Relaxed surfaces of SrFeO3 (Pm-3m)

Miller indices refer to the conventional cell with roughly a = 3.8 Å. A slab's termination, or an adsorbate's site, needn't be the most stable one. Unless it was free, the lattice is the bulk crystal's, which may come from another functional.

A (100) slab (2 Fe, 6 O and 2 Sr atoms, net moment 7.6 μB), relaxed in RPBE with the first 5 atoms held:
10
Lattice="3.8912 0 0 0 3.8912 0 0 0 21.2368" pbc="T T F"
O 1.946 0 9.646
O 0 1.946 9.646
Fe 1.946 1.946 9.646
Sr 0 0 11.591
O 1.946 1.946 11.591
O 1.946 1.946 7.727
Sr 0 0 7.935
Fe 1.946 1.946 13.521
O 1.946 0 13.58
O 0 1.946 13.58

A (100) slab (2 Fe, 6 O and 2 Sr atoms, net moment 7.6 μB), relaxed in RPBE with the first 5 atoms held:
10
Lattice="3.8912 0 0 0 3.8912 0 0 0 21.2368" pbc="T T F"
O 1.946 1.946 6.477
Sr 0 0 6.685
O 1.946 0 8.396
O 0 1.946 8.396
Fe 1.946 1.946 8.396
O 1.946 1.946 10.304
Sr 0 0 10.506
O 1.946 0 12.331
O 0 1.946 12.331
Fe 1.946 1.946 12.275

A (100) slab with H added as an adsorbate (4 Fe, 1 H, 12 O and 4 Sr atoms, net moment 15.3 μB), relaxed in RPBE with the first 10 atoms held:
21
Lattice="3.8912 3.8912 0 -3.8912 3.8912 0 0 0 21.2368" pbc="T T F"
O -1.946 1.946 6.477
O 1.946 1.946 6.477
Sr 0 0 6.685
Sr 0 3.891 6.685
Fe -1.946 1.946 8.396
O 0 1.946 8.396
Fe 1.946 1.946 8.396
O -1.946 3.891 8.396
O 1.946 3.891 8.396
O 0 5.837 8.396
O -1.886 1.936 10.338
O 1.887 1.936 10.341
Sr 0.002 0.01 10.396
Sr 0.002 3.913 10.436
O -1.865 3.849 12.348
O 1.867 3.863 12.348
Fe -1.859 5.883 12.291
O 0.003 5.91 12.322
Fe 1.864 5.879 12.293
O 0.001 1.732 12.732
H 0.002 0.836 13.119

A (100) slab with H added as an adsorbate (4 Fe, 1 H, 12 O and 4 Sr atoms, net moment 15.1 μB), relaxed in RPBE with the first 10 atoms held:
21
Lattice="3.8912 3.8912 0 -3.8912 3.8912 0 0 0 21.2368" pbc="T T F"
O -1.946 1.946 6.477
O 1.946 1.946 6.477
Sr 0 0 6.685
Sr 0 3.891 6.685
Fe -1.946 1.946 8.396
O 0 1.946 8.396
Fe 1.946 1.946 8.396
O -1.946 3.891 8.396
O 1.946 3.891 8.396
O 0 5.837 8.396
O -1.869 1.946 10.336
O 1.869 1.946 10.336
Sr 0 0.005 10.457
Sr 0 3.886 10.457
O -1.946 3.891 12.329
O 1.946 3.891 12.329
Fe -1.85 5.837 12.26
O 0 5.837 12.29
Fe 1.85 5.837 12.26
O 0 1.946 12.676
H 0.001 1.946 13.648

A (100) slab with CH3 added as an adsorbate (1 C, 4 Fe, 3 H, 12 O and 4 Sr atoms, net moment 15.3 μB), relaxed in RPBE with the first 10 atoms held:
24
Lattice="3.8912 3.8912 0 -3.8912 3.8912 0 0 0 21.2368" pbc="T T F"
O -1.946 1.946 6.477
O 1.946 1.946 6.477
Sr 0 0 6.685
Sr 0 3.891 6.685
Fe -1.946 1.946 8.396
O 0 1.946 8.396
Fe 1.946 1.946 8.396
O -1.946 3.891 8.396
O 1.946 3.891 8.396
O 0 5.837 8.396
O 1.855 1.946 10.326
O -1.842 1.946 10.364
Sr 0.001 3.9 10.445
Sr 0.001 7.773 10.445
O 1.949 3.814 12.324
O -1.942 3.968 12.324
Fe -1.859 5.837 12.271
O 0.007 5.837 12.291
Fe 1.865 5.837 12.266
O -0.023 1.946 12.838
C -0.023 1.946 14.271
H 0.476 1.042 14.662
H -1.055 1.946 14.671
H 0.476 2.849 14.662

A (100) slab (4 Fe, 12 O and 4 Sr atoms, net moment 14.9 μB), relaxed in RPBE with the first 10 atoms held:
20
Lattice="3.8912 3.8912 0 -3.8912 3.8912 0 0 0 21.2368" pbc="T T F"
O -1.946 1.946 6.477
O 1.946 1.946 6.477
Sr 0 0 6.685
Sr 0 3.891 6.685
Fe -1.946 1.946 8.396
O 0 1.946 8.396
Fe 1.946 1.946 8.396
O -1.946 3.891 8.396
O 1.946 3.891 8.396
O 0 5.837 8.396
O -1.945 1.946 10.311
O 1.945 1.946 10.309
Sr -0.001 3.892 10.51
Sr 3.89 3.89 10.51
O -0.079 1.946 12.33
Fe 1.937 1.946 12.27
O 1.946 3.81 12.331
O -1.945 3.973 12.331
O 0.084 5.837 12.332
Fe 1.943 5.837 12.269

A (100) slab with CH3 added as an adsorbate (1 C, 4 Fe, 3 H, 12 O and 4 Sr atoms, net moment 15.3 μB), relaxed in RPBE with the first 10 atoms held:
24
Lattice="3.8912 3.8912 0 -3.8912 3.8912 0 0 0 21.2368" pbc="T T F"
O -1.946 1.946 6.477
O 1.946 1.946 6.477
Sr 0 0 6.685
Sr 0 3.891 6.685
Fe -1.946 1.946 8.396
O 0 1.946 8.396
Fe 1.946 1.946 8.396
O -1.946 3.891 8.396
O 1.946 3.891 8.396
O 0 5.837 8.396
O 1.855 1.934 10.329
O -1.845 1.933 10.365
Sr 0.009 3.924 10.426
Sr -0.005 0.013 10.454
Fe -2.023 2.023 12.266
O 1.879 3.779 12.336
O -1.867 3.925 12.322
Fe -1.859 5.864 12.275
O 0.004 5.88 12.293
O -0.014 1.789 12.827
C -0.018 1.628 14.253
H 0.768 0.921 14.568
H -0.978 1.198 14.595
H 0.135 2.598 14.757

A (100) slab (4 Fe, 12 O and 4 Sr atoms, net moment 14.9 μB), relaxed in RPBE with the first 10 atoms held:
20
Lattice="3.8912 3.8912 0 -3.8912 3.8912 0 0 0 21.2368" pbc="T T F"
O -1.946 1.946 6.477
O 1.946 1.946 6.477
Sr 0 0 6.685
Sr 0 3.891 6.685
Fe -1.946 1.946 8.396
O 0 1.946 8.396
Fe 1.946 1.946 8.396
O -1.946 3.891 8.396
O 1.946 3.891 8.396
O 0 5.837 8.396
O -1.933 1.938 10.314
O -1.936 5.828 10.315
Sr -0.01 0.034 10.495
Sr -0.034 3.905 10.495
Fe 1.897 2.065 12.272
O 1.978 3.93 12.324
O -0.033 5.811 12.323
Fe 1.829 5.886 12.272
O 0.118 1.938 12.353
O -1.933 3.777 12.353
